Relaxed surfaces of As3Nd2Se2 (C2/m)

Miller indices refer to the conventional cell with roughly a = 41.7 Å, b = 4.0 Å, c = 4.1 Å, beta = 92.9°. A slab's termination, or an adsorbate's site, needn't be the most stable one. Unless it was free, the lattice is the bulk crystal's, which may come from another functional.

A (100) slab (6 As, 4 Nd and 4 Se atoms), relaxed in r2SCAN+rVV10:
14
Lattice="4.0106 0 0 0 4.0638 0 0 0 33.7019" pbc="T T F"
As 0 0.083 7.71
As 2.005 2.69 7.979
Nd 2.005 0.563 10.43
Se 0 2.573 11.248
Se 2.005 0.506 13.511
Nd 0 2.522 14.347
As 0 0.38 16.805
As 2.005 2.826 16.897
Nd 2.005 0.684 19.354
Se 0 2.7 20.191
Se 2.005 0.633 22.453
Nd 0 2.643 23.272
As 0 0.516 25.723
As 2.005 3.123 25.992

A (111) slab (24 As, 16 Nd and 16 Se atoms), relaxed in r2SCAN+rVV10 with the first 16 atoms held:
56
Lattice="5.7096 0 0 0.7978 20.7841 0 0 0 26.8404" pbc="T T F"
As 3.163 9.952 11.852
As 0.603 9.995 12.148
Nd 1.85 3.478 12.745
Se 4.702 4.263 12.82
Se 1.844 6.521 13.037
As 3.407 18.691 12.951
Nd 4.69 7.38 13.113
As 5.682 0.698 13.442
As 0.976 18.971 13.399
Nd 1.969 12.289 13.727
Se 4.815 13.148 13.803
As 3.251 0.978 13.889
Se 1.956 15.406 14.021
Nd 4.808 16.191 14.095
As 6.055 9.674 14.692
As 3.495 9.717 14.989
Se 4.756 13.365 7.847
Se 1.932 15.974 8.154
Nd 1.887 12.733 8.316
As 3.438 1.396 8.43
Nd 4.77 16.176 8.358
As 5.438 0.123 8.854
As 3.501 10.242 9.344
As 5.975 10.231 9.266
Se 1.814 4.499 9.874
As 5.64 18.766 9.854
Nd 4.671 3.949 9.968
Se 4.668 6.857 10.126
Nd 1.801 7.649 10.311
As 3.418 19.344 10.624
As 2.782 1.065 10.734
Nd 4.783 12.512 10.919
As 0.3 1.316 10.983
Se 1.919 13.502 11.003
Se 4.749 15.681 11.131
Nd 1.88 16.578 11.197
Nd 4.778 3.091 15.644
Se 1.909 3.988 15.709
Se 4.739 6.167 15.837
Nd 1.875 7.157 15.921
As 6.358 18.353 15.858
As 3.876 18.604 16.106
As 3.241 0.325 16.217
Nd 4.857 12.02 16.53
Se 1.99 12.812 16.714
Nd 1.987 15.72 16.872
As 1.018 0.903 16.987
Se 4.844 15.17 16.967
As 3.157 9.427 17.497
As 0.683 9.438 17.574
As 1.22 19.546 17.986
As 3.22 18.273 18.411
Nd 1.888 3.493 18.482
Nd 4.771 6.936 18.525
Se 4.726 3.695 18.687
Se 1.902 6.304 18.994

A (511) slab (24 As, 16 Nd and 16 Se atoms), relaxed in r2SCAN+rVV10 with the first 24 atoms held:
56
Lattice="5.7096 0 0 0.7225 22.0851 0 0 0 25.5266" pbc="T T F"
Se 1.81 3.813 10.75
As 0.359 0.363 10.938
Nd 1.893 12.335 11.018
As 5.98 9.559 11.278
Se 4.739 13.146 11.312
Se 4.661 5.938 11.541
As 3.42 9.525 11.575
Nd 1.797 6.749 11.835
As 3.332 18.721 11.915
Se 1.88 15.271 12.103
Nd 4.733 16.011 12.377
As 0.9 18.877 12.419
Nd 1.85 2.073 13.149
As 6.405 21.292 13.107
Se 4.702 2.813 13.423
As 3.974 21.448 13.612
Nd 4.786 11.335 13.692
As 3.163 8.559 13.951
Se 1.922 12.146 13.986
Se 1.844 4.938 14.214
As 0.603 8.524 14.249
Nd 4.69 5.749 14.509
As 6.224 17.721 14.589
Se 4.773 14.271 14.777
Se 4.638 4.806 7.811
Nd 1.77 4.009 7.977
As 3.346 1.317 8.316
Se 1.916 14.024 8.38
As 0.068 1.116 8.464
Nd 4.761 13.3 8.558
Se 1.802 6.866 8.824
As 0.615 10.446 8.989
As 3.104 10.379 9.119
Nd 4.658 7.576 9.154
Se 4.793 16.212 9.299
Nd 1.952 16.804 9.713
As 3.81 19.965 9.871
As 6.233 19.669 10.113
Nd 4.656 3.112 10.421
As 2.848 0.315 10.491
As 3.735 17.769 15.035
Nd 1.927 14.972 15.105
As 1.072 20.5 15.413
As 3.495 20.204 15.656
Nd 4.631 1.28 15.814
Se 1.789 1.872 16.227
As 3.479 7.705 16.408
Nd 1.924 10.508 16.372
As 0.258 7.638 16.538
Se 4.78 11.217 16.703
Nd 1.822 4.784 16.968
Se 4.667 4.06 17.146
As 0.805 16.968 17.062
As 3.237 16.767 17.21
Nd 4.813 14.075 17.55
Se 1.945 13.278 17.715

A (311) slab (24 As, 16 Nd and 16 Se atoms), relaxed in r2SCAN+rVV10 with the first 28 atoms held:
56
Lattice="5.7096 0 0 -2.0946 21.2536 0 0 0 25.3675" pbc="T T F"
Nd -0.849 10.722 10.538
As 0.59 17.17 10.625
Se 1.997 11.563 10.728
As 3.238 8.001 11.145
As 3.868 17.388 11.106
Nd 1.926 1.465 11.165
Se -0.861 13.772 11.245
Se 4.778 2.234 11.344
As 0.678 8.004 11.444
Nd 1.991 14.54 11.424
As 3.663 19.871 11.484
Se 1.919 4.442 11.861
As 1.232 20.089 11.965
Nd 4.765 5.283 12.051
Nd 2.044 10.066 13.316
As 3.482 16.514 13.403
Se -0.82 10.907 13.506
Nd 4.818 0.809 13.943
As 0.421 7.345 13.923
As 1.051 16.732 13.884
Se 2.031 13.115 14.023
Se 1.961 1.578 14.122
As 3.571 7.348 14.223
Nd -0.826 13.884 14.202
As 0.846 19.215 14.262
Se 4.811 3.786 14.64
As -1.585 19.433 14.743
Nd 1.948 4.627 14.829
Se -0.847 12.242 7.806
As 3.309 18.308 7.915
Nd 2.001 11.487 7.981
Se 1.775 2.82 8.421
Se 2.019 14.521 8.382
As 0.938 18.308 8.43
Nd 4.601 2.145 8.526
As 0.521 20.737 8.6
As 3.568 8.638 8.723
Nd -0.839 15.281 8.704
As 0.335 8.608 8.771
Se 4.706 5.05 9.009
As -1.888 20.469 8.963
Nd 1.868 5.88 9.306
Nd -0.768 9.47 16.061
Se 2.103 10.299 16.358
As 0.893 16.134 16.404
As 0.765 6.742 16.596
As 3.24 6.711 16.645
Nd 1.938 0.068 16.663
Nd 2.208 13.205 16.842
As -1.516 15.866 16.767
Se -0.676 12.529 16.946
As 3.776 18.295 16.938
Se 4.789 0.829 16.986
Nd 4.808 3.863 17.387
As 1.405 18.295 17.453
Se 1.947 3.107 17.562

A (31-1) slab (24 As, 16 Nd and 16 Se atoms), relaxed in r2SCAN+rVV10 with the first 21 atoms held:
56
Lattice="5.7096 0 0 0.8732 21.0094 0 0 0 26.7124" pbc="T T F"
Nd 4.69 8.559 11.257
Se 1.844 7.711 11.417
Se 4.702 5.479 11.818
Nd 1.85 4.702 11.959
As 6.055 11.194 12.157
As 3.495 11.315 12.431
Nd 1.991 17.807 12.63
Se 4.848 17.03 12.771
Se 1.997 14.798 13.172
Nd 4.861 13.95 13.332
As 5.682 2.214 13.381
As 3.251 2.605 13.736
As 3.482 20.404 13.663
As 1.051 20.795 14.018
Nd 1.872 9.058 14.068
Se 4.736 8.211 14.227
Se 1.885 5.979 14.628
Nd 4.743 5.202 14.769
As 3.238 11.694 14.968
As 0.678 11.815 15.242
Nd 4.883 18.306 15.441
As 2.711 1.36 8.078
As 5.2 1.43 8.053
Se 4.786 7.503 8.319
As 3.196 19.913 8.322
As 6.431 19.966 8.408
Nd 1.914 8.144 8.65
Se 1.967 4.993 8.876
Nd 4.797 4.699 9.082
As 3.027 10.741 9.433
As 0.596 10.837 9.678
Se 2.05 16.589 9.78
Nd 4.886 17.006 9.885
Se 4.883 14.188 10.304
As 5.658 2.038 10.421
As 2.374 1.716 10.498
Nd 2.029 13.422 10.539
As 5.988 19.775 10.78
As 3.595 20.162 10.788
Se 2.026 17.381 15.56
As 0.447 2.81 15.776
Se 4.893 15.307 15.937
As 2.811 2.536 16.075
Nd 2.054 14.362 16.161
As 3.825 20.996 16.155
As 6.271 20.797 16.447
Nd 4.716 9.641 16.865
Se 1.865 8.839 17.154
Nd 1.826 6.088 17.39
Se 4.678 6.214 17.663
As 6.15 12.171 17.752
As 3.735 12.285 18.041
Nd 1.964 18.48 18.105
Se 4.815 18.124 18.548
Nd 4.854 14.956 18.702
Se 1.988 15.671 18.968

A (711) slab (30 As, 20 Nd and 20 Se atoms), relaxed in r2SCAN+rVV10 with the first 34 atoms held:
70
Lattice="5.7096 0 0 -2.17 23.2397 0 0 0 29.8034" pbc="T T F"
Se 4.661 5.424 12.06
As 0.27 9.052 12.215
Nd 1.893 11.839 12.277
Nd 1.797 6.196 12.445
As 3.42 8.983 12.507
Se -0.97 12.61 12.662
As 3.512 21.797 12.841
Nd 1.85 1.399 13.213
As 1.081 21.894 13.36
Se 4.702 2.103 13.57
Se 1.88 14.631 13.692
As 3.332 18.079 13.902
Nd -0.977 15.334 14.05
As 0.9 18.176 14.421
Se 1.844 4.123 14.601
As 3.163 7.751 14.756
Nd -0.924 10.537 14.817
Nd 4.69 4.895 14.986
As 0.603 7.682 15.047
Se 1.922 11.309 15.203
As 0.695 20.496 15.382
Nd 4.743 0.098 15.754
As -1.736 20.593 15.901
Se 1.885 0.802 16.111
Se -0.937 13.33 16.233
As 0.515 16.778 16.443
Nd 1.915 14.033 16.59
As 3.793 16.875 16.962
Se 4.736 2.822 17.141
As 0.346 6.449 17.297
Nd 1.969 9.236 17.358
Nd 1.872 3.594 17.527
As 3.495 6.381 17.588
Se -0.895 10.008 17.743
Se 4.649 4.734 8.266
As -0.007 0.956 8.376
Nd 1.791 4.032 8.401
As 3.306 1.149 8.472
Se 1.798 6.738 9.476
Nd 4.644 7.411 9.911
As 3.101 10.237 10.01
As 0.628 10.253 10.01
Nd -0.961 13.119 9.956
Se 1.912 13.958 9.977
As 0.734 23.07 10.456
As 0.495 0.13 10.633
Nd 4.653 2.762 10.685
Se 1.805 3.474 11.136
Se -0.905 16.027 11.091
Nd 1.946 16.577 11.563
As 0.548 19.98 11.773
As 3.88 19.586 11.968
As 3.426 19.087 17.836
As 1.048 18.692 18.03
Nd -0.35 22.095 18.24
Se 1.96 11.958 18.667
Se 2.501 22.645 18.712
Nd -0.887 12.671 19.118
As 3.27 15.303 19.171
As 0.862 15.602 19.347
Se 1.854 1.474 19.826
Nd 4.727 2.313 19.847
As 0.664 5.196 19.794
As 3.137 5.18 19.793
Nd 4.831 8.021 19.893
Se 1.968 8.695 20.328
As 0.459 14.283 21.332
Nd 1.975 11.4 21.403
As 3.773 14.476 21.427
Se -0.884 10.699 21.537

A (711) slab (30 As, 20 Nd and 20 Se atoms), relaxed in r2SCAN+rVV10:
70
Lattice="5.7096 0 0 -2.17 23.2397 0 0 0 28.1016" pbc="T T F"
Se 2.17 10.078 7.785
As 3.379 13.428 8.263
Nd -0.714 10.778 8.394
Se -0.094 22.195 8.597
As 1.052 13.232 8.882
Nd 4.972 5.248 9.139
Se 2.12 6.023 9.093
Nd 2.755 23.042 9.085
As 0.868 2.505 9.211
As 3.342 2.504 9.203
As 0.593 15.531 9.512
As 3.902 15.235 9.801
Se -0.712 8.186 10.021
Nd 2.542 18.034 9.967
Se -0.271 18.684 10.115
Nd 2.149 8.784 10.388
As 0.709 11.658 10.889
Se 2.718 20.847 11.053
As 3.943 11.749 11.185
As 0.526 1.273 11.439
As 3.673 1.279 11.449
Nd -0.117 21.622 11.449
Nd 2.122 4.08 11.512
Se 4.981 4.819 11.915
As 3.659 14.055 12.145
Nd -0.139 16.769 12.429
As 1.268 14.087 12.624
Se 2.718 17.479 12.732
Se 2.144 6.872 12.754
As 3.511 10.202 13.025
Nd 5 7.584 13.056
As 1.06 10.37 13.45
Se -0.094 19.551 13.682
Nd 4.99 2.666 14.03
As 1.164 23.149 14.042
Nd 2.767 20.392 14.072
As -1.287 23.148 14.06
Se 2.142 3.506 14.42
As 0.988 12.687 14.651
Nd 2.757 15.473 15.045
As 4.246 12.855 15.076
Se -0.096 16.185 15.348
Se 5.04 5.578 15.37
As 0.779 8.97 15.477
Nd 2.187 6.288 15.673
As 4.098 9.002 15.957
Se 2.777 18.238 16.186
Nd -0.075 18.978 16.59
Nd 2.165 1.435 16.653
As -1.625 21.779 16.653
As 1.521 21.784 16.662
As 3.814 11.309 16.916
Se 5.039 2.21 17.049
As 1.339 11.399 17.213
Nd -0.101 14.273 17.714
Se 2.318 4.373 17.987
Nd 5.216 5.023 18.134
Se 2.759 14.871 18.081
As 3.855 7.823 18.301
As 1.455 7.527 18.59
As -1.294 20.553 18.899
As 1.179 20.552 18.891
Nd 5.002 0.015 19.017
Se -0.072 17.034 19.008
Nd 2.785 17.81 18.962
As 0.996 9.826 19.219
Se 2.142 0.863 19.505
Nd 2.761 12.279 19.708
As 4.378 9.63 19.838
Se -0.122 12.979 20.317

A (40-1) slab (18 As, 12 Nd and 12 Se atoms), relaxed in r2SCAN+rVV10 with the first 18 atoms held:
42
Lattice="4.0106 0 0 2.0053 21.925 0 0 0 27.2149" pbc="T T F"
Se 2.005 8.126 11.62
As 4.011 20.964 11.594
As 2.005 2.308 11.787
Se 4.011 15.147 11.761
Se 4.011 5.314 12.78
As 4.011 11.197 12.832
Nd 4.011 18.027 12.783
As 2.005 20.792 13.057
Nd 2.005 13.663 13.38
Nd 4.011 8.262 13.835
As 4.011 1.133 14.158
Nd 2.005 3.898 14.432
As 2.005 10.728 14.383
Se 2.005 16.611 14.435
As 4.011 19.617 15.428
Se 2.005 6.778 15.454
As 2.005 0.961 15.621
Se 4.011 13.799 15.595
As 2.005 0.037 7.662
Se 4.011 16.533 7.889
Se 4.011 6.752 8.901
As 4.011 12.322 8.934
Nd 4.011 19.207 9.048
As 2.005 21.864 9.192
Nd 2.005 15.118 9.454
Nd 4.011 9.491 10.067
As 4.011 2.29 10.257
Nd 2.005 5.407 10.493
As 2.005 12.017 10.499
Se 2.005 17.903 10.653
Se 4.011 4.022 16.561
As 4.011 9.908 16.716
Nd 4.011 16.518 16.722
As 2.005 19.635 16.958
Nd 2.005 12.434 17.148
Nd 4.011 6.807 17.761
As 4.011 0.061 18.023
Nd 2.005 2.718 18.167
As 2.005 9.603 18.281
Se 2.005 15.173 18.314
Se 2.005 5.392 19.326
As 4.011 21.888 19.553

A (51-1) slab (24 As, 16 Nd and 16 Se atoms), relaxed in r2SCAN+rVV10 with the first 28 atoms held:
56
Lattice="5.7096 0 0 -1.9439 21.6921 0 0 0 25.0443" pbc="T T F"
Nd 4.69 8.898 10.482
Nd 1.991 18.246 10.645
As 2.79 2.023 10.688
Se 1.844 8.078 10.75
Se -0.861 17.495 10.885
As 0.359 2.456 10.989
As 0.346 11.628 11.033
As 3.495 11.784 11.289
As 3.482 20.955 11.333
Se 4.702 5.917 11.437
Se 1.997 15.333 11.572
As 1.051 21.389 11.634
Nd 1.85 5.165 11.677
Nd -0.849 14.513 11.84
Nd 1.872 9.758 13.204
As -0.027 2.882 13.41
Nd -0.826 19.106 13.367
Se 4.736 8.938 13.472
Se 2.031 18.354 13.607
As 3.251 3.316 13.711
As 3.238 12.488 13.755
As 0.678 12.644 14.011
As 2.609 0.123 14.055
Se 1.885 6.777 14.159
Se -0.82 16.193 14.294
As 0.178 0.557 14.356
Nd 4.743 6.025 14.399
Nd 2.044 15.373 14.562
As 5.015 1.05 7.797
Se 4.784 7.223 7.88
Nd 1.914 8.002 7.977
Se 2.036 16.755 7.969
Nd -0.824 17.168 8.107
As 2.674 0.993 8.284
As 3.002 10.783 8.394
As 0.302 20.27 8.512
Se 1.984 4.923 8.625
As 0.586 10.932 8.613
Se -0.846 14.411 8.768
As 3.616 20.612 8.924
Nd 4.847 4.352 8.971
Nd 2.01 13.611 9.125
Nd 4.724 10.66 15.919
As 3.117 3.66 16.121
Nd 1.887 19.919 16.073
Se 1.869 9.861 16.276
As 0.437 13.34 16.432
Se -0.96 19.349 16.419
As 0.722 4.001 16.533
As 3.732 13.488 16.65
As 0.293 1.586 16.76
Nd 1.848 7.103 16.938
Se 4.698 7.517 17.075
Nd -0.89 16.27 17.067
As 3.662 1.529 17.247
Se 1.949 17.048 17.164

A (510) slab (36 As, 24 Nd and 24 Se atoms), relaxed in r2SCAN+rVV10 with the first 32 atoms held:
84
Lattice="8.1277 0 0 -0.8581 22.9867 0 0 0 26.3468" pbc="T T F"
Se 2.543 2.515 11.369
Se 6.607 2.515 11.369
Se 2.7 12.308 11.659
Se 6.764 12.308 11.659
As 1.625 21.779 11.793
As 5.689 21.779 11.793
As 2.826 8.464 12.024
As 6.89 8.464 12.024
As 3.35 18.362 12.365
As 7.414 18.362 12.365
Nd 2.525 5.332 12.734
Nd 6.589 5.332 12.734
Nd 0.515 0.931 12.829
Nd 4.579 0.931 12.829
Nd 2.691 15.059 12.992
Nd 6.755 15.059 12.992
Nd 0.681 10.657 13.087
Nd 4.745 10.657 13.087
As 3.062 20.614 13.457
As 7.126 20.614 13.457
As 0.38 7.525 13.797
As 4.444 7.525 13.797
As 0.723 17.197 14.028
As 4.787 17.197 14.028
Se 0.505 3.681 14.163
Se 4.569 3.681 14.163
Se 0.663 13.474 14.452
Se 4.727 13.474 14.452
Se 2.543 0.766 14.978
Se 6.607 0.766 14.978
Se 2.7 10.558 15.268
Se 6.764 10.558 15.268
Se 2.633 4.311 7.711
Se 2.724 14.097 7.88
As 6.728 0.805 7.988
Se 6.751 14.371 8.05
As 2.069 0.089 8.461
As 2.735 9.943 8.491
As 6.885 10.148 8.513
As -0.738 20.087 8.49
As 3.17 20.042 8.781
Nd 4.46 2.473 9.178
Nd 0.629 2.705 9.161
Nd 2.602 6.976 9.197
Nd 6.658 7.369 9.348
Nd 2.734 16.544 9.26
Nd 4.759 12.63 9.42
Nd 0.65 12.655 9.391
Nd 6.827 16.92 9.447
As 7.041 22.379 9.573
As 1.003 19.122 9.811
As 3.008 22.33 9.882
As 0.641 9.508 10.005
As 4.544 9.436 10.097
As 4.73 18.941 10.218
Se 4.72 5.412 10.398
Se 0.46 5.486 10.447
Se 0.7 15.354 10.842
Se 4.745 15.349 10.871
As 1.698 20.274 15.551
As 5.132 19.034 15.71
As 2.66 6.664 15.762
As 6.713 6.672 15.753
As 7.407 16.204 15.841
As 2.863 16.316 16.141
Nd 2.541 3.522 16.429
Nd 6.609 3.539 16.455
Nd 0.65 9.007 16.628
Nd 4.721 9.042 16.643
Nd -0.397 22.556 16.686
Nd 3.787 22.59 16.737
Nd 2.679 13.025 16.794
Nd 6.789 13.115 16.753
As 2.98 18.757 16.893
As 0.453 6.057 17.279
As 4.553 6.08 17.269
As 6.204 17.625 17.411
As 0.925 15.582 17.541
As 4.639 15.726 17.733
Se 0.523 2.072 17.953
Se 4.563 2.118 17.98
Se 5.768 21.071 17.978
Se 0.647 11.466 18.164
Se 4.76 11.531 18.171

A (31-1) slab (48 As, 32 Nd and 32 Se atoms), relaxed in r2SCAN+rVV10 with the first 40 atoms held:
112
Lattice="11.4191 0 0 0.8732 21.0094 0 0 0 26.834" pbc="T T F"
Se 1.81 4.979 11.535
Se 7.519 4.979 11.535
Nd 4.667 4.203 11.676
Nd 10.377 4.203 11.676
As 3.163 10.694 11.875
As 8.872 10.694 11.875
As 0.603 10.815 12.149
As 6.312 10.815 12.149
Nd 4.808 17.307 12.348
Nd 10.517 17.307 12.348
Se 1.956 16.53 12.488
Se 7.665 16.53 12.488
Se 4.815 14.298 12.889
Se 10.524 14.298 12.889
Nd 1.969 13.451 13.049
Nd 7.678 13.451 13.049
As 2.79 1.714 13.098
As 8.5 1.714 13.098
As 6.299 19.904 13.381
As 12.009 19.904 13.381
As 0.359 2.105 13.453
As 6.068 2.105 13.453
As 3.868 20.295 13.736
As 9.578 20.295 13.736
Nd 4.69 8.559 13.785
Nd 10.399 8.559 13.785
Se 1.844 7.711 13.945
Se 7.553 7.711 13.945
Se 4.702 5.479 14.346
Se 10.412 5.479 14.346
Nd 1.85 4.702 14.486
Nd 7.56 4.702 14.486
As 6.055 11.194 14.685
As 11.765 11.194 14.685
As 3.495 11.315 14.959
As 9.205 11.315 14.959
Nd 1.991 17.807 15.158
Nd 7.7 17.807 15.158
Se 4.848 17.03 15.299
Se 10.558 17.03 15.299
As 11.071 19.61 7.361
As 11.319 0.723 7.956
As 2.168 19.636 8.044
Se 1.834 6.849 8.154
Se 7.55 6.827 8.163
As 8.837 19.331 8.227
Nd 4.69 7.576 8.423
Nd 10.393 7.566 8.429
Se 4.698 4.44 8.583
Se 10.402 4.372 8.618
Nd 1.849 4.011 8.898
Nd 7.519 3.981 8.934
As 5.829 10.225 9.142
As 11.525 10.216 9.135
As 3.41 10.336 9.386
As 9.107 10.329 9.385
Se 4.874 16.171 9.525
Se 10.586 16.069 9.586
Nd 1.977 16.514 9.615
Nd 7.744 16.667 9.617
Se 1.998 13.682 10.02
Se 7.699 13.77 10.008
As 5.282 1.286 10.094
Nd 4.861 12.942 10.242
Nd 10.543 12.937 10.251
As 10.987 1.172 10.384
As 2.826 19.4 10.356
As 2.987 1.644 10.612
As 8.593 1.56 10.647
As 8.816 19.504 10.608
As 6.405 19.962 10.92
Nd 1.793 8.122 10.975
Nd 7.501 8.119 10.976
As 11.963 19.792 10.998
Se 4.659 7.175 11.192
Se 10.369 7.167 11.198
Se 1.999 14.835 15.642
Se 7.709 14.842 15.636
As 6.114 2.217 15.836
As 0.253 2.047 15.914
Nd 4.865 13.887 15.859
Nd 10.576 13.89 15.858
As 9.262 2.505 16.227
As 3.671 20.365 16.222
As 9.484 20.449 16.187
As 3.833 2.61 16.478
As 7.09 20.837 16.45
Nd 1.798 9.067 16.592
Nd 7.534 9.072 16.584
As 1.376 20.723 16.74
Se 10.379 8.239 16.826
Se 4.66 8.327 16.814
Nd 10.334 5.342 17.217
Nd 4.681 5.495 17.219
Se 7.491 5.941 17.248
Se 1.784 5.838 17.309
As 3.248 11.673 17.448
As 8.97 11.68 17.449
As 0.829 11.784 17.692
As 6.553 11.793 17.699
Nd 4.809 17.998 17.936
Nd 10.558 18.028 17.9
Se 7.675 17.637 18.216
Se 1.961 17.569 18.251
Nd 1.968 14.433 18.411
Nd 7.684 14.443 18.405
As 9.241 2.678 18.607
Se 4.824 15.16 18.68
Se 10.527 15.182 18.671
As 4.49 2.373 18.79
As 5.885 0.277 18.878
As 7.006 2.399 19.473
